Relaxed structures: amorphous Sn46Si21W18Zn15 oxide

A learned potential made each cell by melting and quenching, and DFT then relaxed it at 0 K.

A cell of the glass, with its volume free (O67Si7Sn15W6Zn5), relaxed in r2SCAN+rVV10:
100
Lattice="11.0887 0 0 0 11.0887 0 0 0 11.0887" pbc="T T T"
W 5.693 2.081 0.026
O 10.478 10.536 0.112
O 2.891 6.22 0.203
O 4.693 8.902 0.264
O 7.234 2.922 0.506
O 9.708 1.851 0.837
O 10.792 6.849 0.843
O 1.222 1.232 1.06
Si 10.784 0.594 1.169
Sn 1.623 7.441 1.295
O 5.625 6.433 1.372
O 3.282 10.457 1.513
O 5.055 1.897 1.694
Sn 8.666 3.644 1.737
Si 4.236 9.126 1.868
Sn 3.148 1.31 2.135
O 8.004 5.481 2.219
O 3.267 7.938 2.312
Zn 9.799 6.364 2.404
O 0.752 8.843 2.447
O 10.519 0.059 2.693
O 10.288 4.291 2.736
O 2.555 3.045 2.878
W 6.207 5.93 2.978
O 1.193 6.146 2.999
O 5.347 9.489 2.959
O 5.604 4.354 3.231
O 7.955 2.561 3.251
Sn 1.084 4.182 3.262
Si 0.504 10.108 3.359
O 9.275 7.947 3.488
O 1.716 0.052 3.737
O 4.081 0.791 3.842
O 5.194 7.003 4.073
Zn 0.795 7.371 4.495
O 7.523 6.233 4.596
Si 3.002 0.128 4.798
O 0.221 9.336 4.787
Sn 5.198 8.883 4.856
W 7.694 2.751 5.047
O 7.212 8.866 4.998
W 8.53 7.632 5.065
O 0.74 3.728 5.199
O 3.334 9.684 5.314
O 10.242 6.471 5.386
O 6.047 2.711 5.505
O 2.365 7.012 5.562
O 8.554 1.396 5.85
O 8.55 4.17 5.76
O 2.6 0.993 6.082
O 5.577 10.624 6.264
O 10.99 0.778 6.459
O 9.286 8.699 6.549
Sn 1.254 2.308 6.608
O 3.851 4.745 6.558
Sn 10.324 4.856 6.552
Sn 10.852 9.905 6.624
O 4.926 8.039 6.707
W 2.685 6.101 7.068
O 1.065 5.377 7.264
O 7.368 7.027 7.261
Zn 3.084 9.172 7.302
O 10.592 3.04 7.367
Sn 9.364 1.384 7.76
O 1.158 9.22 7.774
W 5.792 0.046 7.941
O 7.51 0.505 7.942
O 4.967 1.641 7.876
Si 6.042 7.821 7.859
O 6.383 4.063 7.962
Sn 4.449 3.583 8.122
O 2.437 2.646 8.22
O 2.949 7.408 8.245
O 9.409 5.398 8.262
O 6.662 9.236 8.428
O 9.913 10.572 8.405
Zn 8.579 8.941 8.467
Sn 7.394 5.519 8.683
O 4.224 10.135 8.664
O 3.244 5.041 8.966
O 5.627 6.799 9.072
O 8.632 2.392 9.321
O 10.067 8.128 9.429
O 1.752 0.012 9.563
O 11.075 2.062 9.692
Sn 0.31 9.622 9.697
O 0.805 5.645 9.77
Sn 1.906 1.97 10.119
O 4.911 3.362 10.144
Sn 10.061 6.202 10.144
O 6.054 0.601 10.184
Si 2.233 5.127 10.255
Si 9.78 2.657 10.414
O 8.072 6.261 10.367
Sn 3.362 10.232 10.491
Zn 4.747 6.95 10.814
O 1.835 8.781 10.767
O 3.629 1.213 10.889
O 2.11 3.708 11.029
O 9.709 4.157 11.052

A cell of the glass, with its volume free (O67Si7Sn15W6Zn5), relaxed in r2SCAN+rVV10:
100
Lattice="11.0392 0 0 0 11.0392 0 0 0 11.0392" pbc="T T T"
Zn 1.004 9.34 0.042
Zn 6.666 4.449 0.155
W 9.147 7.144 0.198
O 4.621 3.472 0.431
O 7.61 8.034 0.417
W 0.892 3.817 0.462
O 10.499 8.321 0.487
O 10.542 2.633 0.612
O 2.491 10.432 0.911
O 8.33 0.095 1.046
O 2.067 2.182 1.011
O 5.802 10.058 1.06
O 5.608 5.918 1.382
Sn 5.74 7.94 1.447
O 2.392 4.636 1.572
O 9.296 6.215 1.712
Si 2.265 0.748 1.794
Sn 9.999 0.87 1.759
O 7.437 4.091 1.908
Si 6.96 10.923 1.897
Sn 3.641 3.092 2.093
O 6.462 1.384 2.289
O 0.827 0.67 2.539
O 0.202 4.431 2.479
O 3.599 1.133 2.615
Sn 9.281 4.318 2.577
O 1.52 7.256 2.68
O 4.205 8.621 2.804
O 9.412 2.343 2.963
Sn 6.389 5.345 3.177
O 6.659 7.428 3.195
O 7.253 10.063 3.215
O 5.197 3.412 3.315
Sn 1.753 5.283 3.501
O 9.943 10.735 3.579
Si 6.107 2.064 3.72
W 2.701 8.171 3.673
O 1.783 9.728 3.736
O 3.525 6.27 3.948
O 2.452 3.406 3.977
O 8.365 5.343 4.026
O 5.575 0.786 4.582
W 0.391 10.973 4.645
O 7.222 2.742 4.685
Sn 7.125 8.771 4.658
Zn 8.958 1.981 4.796
O 1.913 1.015 5.016
O 6.049 5.274 5.172
Si 2.541 2.46 5.339
O 1.073 5.698 5.317
O 2.426 7.952 5.542
O 8.754 8.146 5.454
O 10.48 1.283 5.695
O 9.575 3.662 5.747
O 4.064 2.315 5.789
Zn 4.494 6.407 5.769
O 5.585 8.087 5.794
Sn 7.928 4.788 5.909
O 0.284 9.808 5.87
Si 5.729 0.399 6.137
O 6.927 10.269 6.204
Si 1.34 6.944 6.339
O 1.737 3.067 6.644
O 4.595 10.451 6.776
O 3.873 4.921 6.914
O 0.008 7.542 6.874
Sn 5.121 3.378 7.046
Sn 10.8 2.861 7.102
O 6.165 1.57 7.185
O 8.741 5.959 7.311
Sn 9.241 7.951 7.365
O 6.9 4.062 7.467
W 5.731 9.07 7.574
O 2.16 6.603 7.725
O 0.346 4.649 7.997
O 4.657 7.632 7.999
O 7.385 8.478 8.024
O 0.149 1.208 8.32
Sn 2.402 4.551 8.323
O 10.063 9.605 8.403
Zn 7.564 2.369 8.511
O 9.332 3.197 8.536
O 4.076 3.1 8.785
Sn 9.649 5.128 8.979
O 8.462 0.691 9.139
W 10.101 0.123 9.228
O 5.422 9.881 9.165
O 9.724 7.153 9.353
Sn 3.219 7.41 9.364
O 2.413 9.199 9.699
O 1.609 3.398 9.917
O 3.07 5.582 9.93
O 6.423 2.835 9.975
Si 4.83 2.531 10.16
O 4.305 1.047 10.449
O 8.267 5.454 10.448
Sn 4.148 10.163 10.718
O 10.96 5.187 10.81
O 10.786 11.005 10.946
O 4.384 8.137 10.996

A cell of the glass, with its volume free (O67Si7Sn15W6Zn5), relaxed in r2SCAN+rVV10:
100
Lattice="10.9803 0 0 0 10.9803 0 0 0 10.9803" pbc="T T T"
O 10.267 6.866 0.143
O 0.531 4.253 0.162
O 3.291 5.336 0.249
O 5.905 10.843 0.24
O 0.126 1.398 0.311
O 7.928 5.852 0.271
Si 0.619 7.833 0.442
O 4.127 8.314 0.448
Si 6.325 5.777 0.638
Zn 2.254 1.203 0.806
Si 5.686 1.365 0.787
Sn 5.934 8.941 0.768
O 0.15 9.338 0.789
O 7.994 8.663 0.919
O 4.155 2.006 1.004
O 5.815 4.358 1.206
Sn 9.395 9.963 1.421
O 8.752 3.59 1.492
Sn 1.725 5.159 1.56
O 1.469 7.087 1.603
Sn 9.405 5.618 1.705
Sn 10.458 2.516 1.811
O 6.093 7.008 1.752
O 6.559 1.664 2.119
O 9.3 0.753 2.306
O 1.434 2.328 2.443
O 3.337 0.073 2.47
O 10.902 4.589 2.526
O 9.778 7.362 2.533
Sn 7.114 3.458 2.741
O 5.523 9.43 2.744
O 7.58 5.483 2.91
O 2.661 4.492 3.164
Si 6.753 6.85 3.338
O 9.532 9.704 3.503
W 4.255 10.294 3.73
O 10.221 2.103 3.833
Si 1.882 3.196 3.783
O 5.511 3.541 4.021
O 7.778 7.86 4.02
O 5.515 6.734 4.331
O 0.526 8.073 4.337
W 9.474 0.415 4.356
O 8.255 3.561 4.437
W 9.715 7.628 4.418
O 2.923 9.399 4.52
O 2.934 2.261 4.626
O 4.918 0.729 4.72
O 9.721 5.916 4.759
O 0.789 3.658 4.914
O 7.851 0.349 5.032
W 4.594 2.77 5.318
W 9.885 3.556 5.317
O 5.455 9.206 5.518
O 10.711 10.816 5.524
Si 5.242 7.601 5.731
Sn 1.958 8.043 5.695
O 3.691 7.195 5.975
O 9.512 8.419 6.124
O 9.62 2.057 6.169
O 3.965 4.163 6.229
Zn 6.221 10.893 6.192
O 1.18 6.415 6.483
O 5.772 2.143 6.551
O 9.947 4.502 6.829
O 6.156 6.958 6.922
Zn 2.595 5.293 7.126
O 1.365 9.218 7.207
Sn 10.39 9.779 7.322
O 3.222 0.537 7.691
O 7.129 4.237 7.833
Zn 10.88 6.048 7.798
O 9.033 0.173 7.911
O 6.348 0.313 8.179
Sn 5.653 5.502 8.161
O 3.798 6.148 8.421
Sn 6.513 2.38 8.5
Zn 9.026 4.112 8.548
O 1.407 4.971 8.705
O 9.222 6.022 8.744
O 3.584 8.926 8.692
W 2.439 10.35 8.687
O 0.498 10.877 8.737
O 4.833 3.681 8.796
O 10.96 2.885 8.918
O 9.336 8.865 8.925
O 8.423 2.409 9.205
Sn 7.705 10.215 9.162
Sn 10.08 1.208 9.508
Si 1.135 3.73 9.686
O 6.788 8.498 9.725
Sn 3.404 7.278 9.965
Sn 8.61 7.379 10.008
O 1.485 7.822 10.043
O 2.433 2.836 10.129
O 5.684 6.111 10.177
O 2.614 10.918 10.361
O 6.049 2.313 10.482
O 8.802 0.022 10.657
Sn 4.223 3.588 10.695

A cell of the glass, with its volume free (O69Si7Sn16W6Zn5), relaxed in r2SCAN+rVV10:
103
Lattice="11.0062 0 0 0 11.0062 0 0 0 11.0062" pbc="T T T"
O 9.716 3.06 0.176
O 4.414 3.454 0.296
O 0.817 0.466 0.374
O 8.728 5.369 0.393
Zn 7.864 7.187 0.425
O 2.786 9.424 0.392
Sn 1.794 7.482 0.517
O 1.46 3.628 0.599
Sn 5.707 4.778 1.008
O 9.659 9.945 1.023
O 7.079 3.401 1.204
O 5.511 9.539 1.201
O 4.404 0.997 1.418
Sn 8.892 3.949 1.944
O 1.811 5.914 1.998
O 0.699 8.341 1.968
Si 1.244 4.353 2.064
O 8.111 8.134 2.136
Sn 3.664 10.138 2.064
Sn 0.232 10.342 2.163
O 10.651 4.772 2.412
O 10.164 1.004 2.565
O 4.665 5.236 2.623
O 2.055 0.012 2.785
Sn 6.734 9.441 2.848
O 3.432 8.189 2.855
O 5.934 7.449 3.03
O 7.409 0.435 3.138
Zn 0.223 6.71 3.094
O 1.812 3.444 3.222
O 7.812 5.178 3.223
Si 8.872 1.167 3.498
O 8.704 2.793 3.597
W 4.226 6.735 3.622
O 5.077 10.413 3.554
Zn 2.065 1.713 3.809
Sn 7.92 7.076 3.91
O 6.172 2.891 4.038
O 9.791 7.675 4.128
W 5.546 1.174 4.315
O 0.077 10.043 4.315
O 3.865 1.571 4.526
O 2.861 5.912 4.526
O 7.205 8.831 4.798
O 9.249 0.651 4.978
Sn 7.409 4.111 5.022
O 0.599 6.406 5.101
O 4.999 6.914 5.261
Si 10.802 0.301 5.481
O 1.308 0.98 5.516
O 7.683 6.048 5.641
Sn 10.984 8.352 5.615
O 6.115 0.742 5.86
O 1.1 3.793 6.09
W 1.805 5.42 6.146
O 1.857 8.528 6.187
O 8.683 3.582 6.391
Sn 5.937 8.312 6.403
O 4.379 9.453 6.355
O 5.985 3.818 6.595
O 10.479 1.681 6.749
O 3.472 4.862 6.704
O 10.479 10.159 6.662
O 3.405 2.339 7.166
Si 3.066 8.937 7.2
Sn 1.419 2.118 7.325
Si 9.131 2.376 7.32
O 9.956 7.72 7.287
Zn 8.149 6.767 7.448
O 7.483 8.998 7.505
O 8.054 1.22 7.635
Sn 8.755 10.413 7.645
W 4.605 3.619 7.694
O 1.175 6.059 7.708
O 6.198 6.861 7.846
O 3.455 7.56 7.972
O 2.68 10.19 8.147
O 9.284 5.671 8.72
O 9.669 2.979 8.762
O 0.772 0.93 8.864
O 5.194 2.439 9.01
O 1.416 3.398 8.994
O 4.359 4.888 9.013
Sn 10.864 7.114 8.982
Sn 4.778 6.937 9.332
O 7.18 4.07 9.433
O 9.582 10.399 9.407
O 5.131 8.892 9.651
W 8.816 4.313 9.836
O 0.949 8.595 9.852
Sn 1.773 10.435 9.854
Zn 2.252 4.868 10.02
O 3.089 1.165 10.109
O 9.376 7.86 10.246
O 5.894 0.368 10.334
Sn 0.49 2.259 10.45
O 0.66 6.073 10.464
Si 9.156 9.444 10.625
Si 5.974 9.777 10.642
W 4.628 1.709 10.735
O 3.339 6.474 10.732
O 7.517 9.361 10.701
O 6.118 6.382 10.925

A cell of the glass, with its volume free (O67Si7Sn15W6Zn5), relaxed in r2SCAN+rVV10:
100
Lattice="10.9668 0 0 0 10.9668 0 0 0 10.9668" pbc="T T T"
O 9.751 6.4 0.012
O 6.231 0.118 0.183
Sn 9.619 2.795 0.236
O 6.841 5.512 0.266
O 0.999 8.271 0.257
W 0.055 9.99 0.343
Sn 3.173 1.744 0.354
O 3.707 7.991 0.438
Sn 5.382 6.854 0.618
O 9.374 9.438 0.731
Zn 4.803 9.736 0.903
O 5.053 2.403 0.973
O 10.143 1.029 1.136
O 7.655 2.615 1.169
O 3.374 0.021 1.3
Sn 2.234 6.89 1.262
O 3.934 5.578 1.415
O 6.212 8.447 1.394
Si 9.962 5.819 1.533
O 9.685 4.243 1.6
O 1.758 2.24 1.734
O 0.799 10.204 1.939
O 0.499 6.177 2.141
Zn 8.036 8.653 2.107
O 8.773 6.618 2.301
O 7.891 10.762 2.606
Zn 6.893 3.51 2.713
Sn 10.013 0.267 3.009
O 6.068 5.247 3.111
O 5.174 10.538 3.148
Zn 3.207 0.021 3.221
O 3.063 7.174 3.205
O 2.346 4.361 3.435
W 1.683 2.557 3.473
Sn 4.093 5.363 3.455
O 9.845 9.425 3.734
W 6.624 0.34 3.789
O 6.2 2.063 3.822
O 0.664 1.084 3.911
O 10.931 3.538 3.889
O 7.358 8.003 3.882
O 8.279 4.097 3.99
O 8.97 1.615 4.087
O 3.187 1.845 4.083
Sn 7.87 6.067 4.062
Zn 0.518 5.521 4.267
Si 9.455 3.107 4.533
O 2.445 9.878 4.601
O 1.096 7.433 4.697
O 4.702 8.338 4.799
O 9.71 6.358 4.894
W 2.895 8.196 4.894
Sn 10.278 8.253 5.229
O 3.953 5.524 5.431
O 6.773 10.498 5.394
Sn 6.553 8.41 5.63
O 6.724 6.242 5.755
O 1.241 4.634 5.984
O 9.598 3.313 6.108
O 8.498 8.496 6.3
O 2.784 7.745 6.624
O 5.471 3.215 6.743
Sn 5.414 5.198 6.844
O 10.883 9.328 6.825
O 1.146 1.487 6.909
Sn 0.308 3.235 7.152
Sn 2.287 5.815 7.222
O 5.677 8.203 7.36
O 5.01 0.663 7.531
O 7.521 1.676 7.483
Si 5.932 2 7.675
O 2.659 10.193 7.83
O 0.613 6.677 7.887
Sn 0.787 10.822 7.94
O 9.595 0.152 8.055
Sn 9.076 9.12 8.078
O 3.998 5.593 8.155
O 6.832 5.171 8.332
Si 8.821 1.538 8.432
O 1.551 4.179 8.481
Si 3.944 10.858 8.534
O 10.008 2.61 8.563
O 8.867 7.073 8.777
Si 6.021 8.744 8.833
O 7.361 9.651 8.859
O 5.896 2.424 9.295
O 4.776 9.673 9.345
O 10.605 9.042 9.387
O 3.462 1.014 9.562
W 7.822 5.783 9.66
Sn 0.112 7.102 9.69
O 6.242 7.407 9.766
O 8.737 4.295 9.922
O 0.747 0.199 10.028
O 8.318 1.577 10.017
Si 1.664 4.173 10.115
O 1.599 5.801 10.519
O 3.049 3.572 10.621
O 0.462 3.317 10.688
W 6.458 1.82 10.943

A cell of the glass, with its volume free (O67Si7Sn15W6Zn5), relaxed in r2SCAN+rVV10:
100
Lattice="11.1958 0 0 0 11.1958 0 0 0 11.1958" pbc="T T T"
O 2.955 3.486 0.248
O 8.462 9.327 0.17
O 1.128 7.714 0.257
Si 4.603 9.976 0.268
O 4.768 0.372 0.376
Si 8.912 3.173 0.632
O 10.526 3.126 0.823
O 5.142 4.489 1.163
Sn 8.107 7.5 1.197
O 1.141 5.146 1.344
W 1.171 9.26 1.308
Zn 0.637 1.287 1.548
O 9.978 0.448 1.626
O 9.743 6.434 1.693
O 4.828 9.412 1.808
Zn 4.921 1.101 2.04
O 8.264 3.561 2.044
O 1.767 10.913 2.101
O 10.906 9.008 2.246
O 2.414 8.441 2.45
Sn 6.53 4.34 2.498
O 7.098 6.24 2.487
W 11.174 5.77 2.565
O 7.529 8.568 2.773
Si 3.89 8.823 2.976
O 7.141 0.071 3.143
O 5.859 2.489 3.142
O 3.437 1.572 3.221
O 0.577 1.756 3.483
O 4.532 7.475 3.539
Sn 10.18 0.4 3.644
O 10.726 4.427 3.628
O 0.531 6.992 3.706
Si 7.636 9.865 3.744
O 2.425 4.158 3.899
O 5.423 4.846 4.116
Sn 6.344 7.293 4.143
O 3.692 10.007 4.099
Sn 2.212 0.296 4.171
O 9.186 9.916 4.224
Sn 4.089 3.167 4.289
O 8.995 1.7 4.431
Zn 10.979 8.72 4.403
Sn 7.018 1.494 4.643
O 0.488 10.551 4.587
Sn 0.896 3.422 4.895
O 6.584 9.322 4.877
O 5.24 0.892 5.213
O 7.277 6.335 5.52
O 7.326 3.233 5.622
O 2.07 1.856 5.664
Sn 4.871 10.271 5.922
O 10.56 3.14 6.114
Sn 6.173 4.77 6.144
O 4.503 3.522 6.195
O 4.602 8.354 6.176
O 10.722 8.254 6.266
O 2.921 10.899 6.352
Zn 8.913 2.326 6.507
O 7.876 0.641 6.626
O 1.408 4.654 6.561
O 4.774 5.959 7.031
Zn 3.212 4.694 7.16
W 2.348 1.092 7.527
Si 4.899 7.52 7.529
O 10.141 5.835 7.633
O 5.722 10.692 7.684
Sn 11.117 4.007 7.836
W 10.55 7.551 7.871
Si 7.039 0.35 8.001
O 7.162 4.701 7.98
O 1.12 2.335 8.112
O 6.377 7.796 8.097
O 3.791 1.654 8.209
O 9.237 3.127 8.407
O 3.649 7.819 8.498
O 6.856 1.878 8.622
O 9.197 8.335 8.723
O 0.9 7.73 8.772
O 1.61 11.065 8.793
O 3.546 4.488 9.054
W 7.529 3.492 9.218
O 7.775 10.704 9.239
O 10.295 0.577 9.637
O 0.51 4.748 9.576
Sn 7.272 8.674 9.601
Si 0.645 0.333 10.013
O 5.88 3.841 10.066
Sn 2.565 7.746 10.059
O 5.597 9.228 10.483
O 8.482 4.27 10.668
W 4.222 4.577 10.71
O 7.431 6.972 10.681
O 1.22 1.599 10.906
Sn 8.98 0.021 11.02
O 3.702 6.311 10.962
O 8.193 1.86 11.127
Sn 1.01 3.669 11.069
O 3.062 9.43 11.083
O 0.514 10.279 11.052
